Relaxed structures: PtSeTe on PtTeS

In the stack, the two sheets are strained by up to about 3% to share a cell.

The stack (Pt14S7Se7Te14), relaxed in r2SCAN+rVV10:
42
Lattice="10.0392 0 0 -5.0196 8.6942 0 0 0 22.7907" pbc="T T F"
Te 2.148 0.417 7.022
Te 8.604 1.651 7.019
Te 5.021 2.9 7.015
Te 1.435 4.14 7.022
Te -2.15 5.383 7.021
Te 4.305 6.624 7.023
Te 0.715 7.866 7.019
Pt 6.454 1.243 8.441
Pt 2.869 2.482 8.442
Pt -0.718 3.723 8.44
Pt 5.737 4.969 8.443
Pt 2.153 6.212 8.441
Pt -1.437 7.454 8.442
Pt -5.02 8.693 8.446
S 4.3 0.83 9.64
S 0.73 2.07 9.633
S 7.172 3.302 9.637
S 3.59 4.563 9.632
S -0.006 5.793 9.618
S -3.588 7.032 9.642
S 2.861 8.289 9.638
Te 6.049 1.001 13.035
Te -0.419 2.242 13.043
Te 3.178 3.473 13.043
Te 6.762 4.726 13.038
Te 3.898 7.202 13.036
Te -2.555 8.455 13.034
Te 0.315 5.97 13.058
Pt 0.31 0.169 14.478
Pt 3.897 1.41 14.483
Pt 7.479 2.656 14.484
Pt 1.027 3.894 14.483
Pt 4.612 5.137 14.482
Pt -1.844 6.381 14.482
Pt 1.747 7.625 14.484
Se 8.201 0.586 15.811
Se 1.745 1.823 15.81
Se 5.328 3.068 15.814
Se -1.125 4.311 15.811
Se 2.461 5.552 15.811
Se 6.045 6.795 15.809
Se -0.406 8.034 15.812
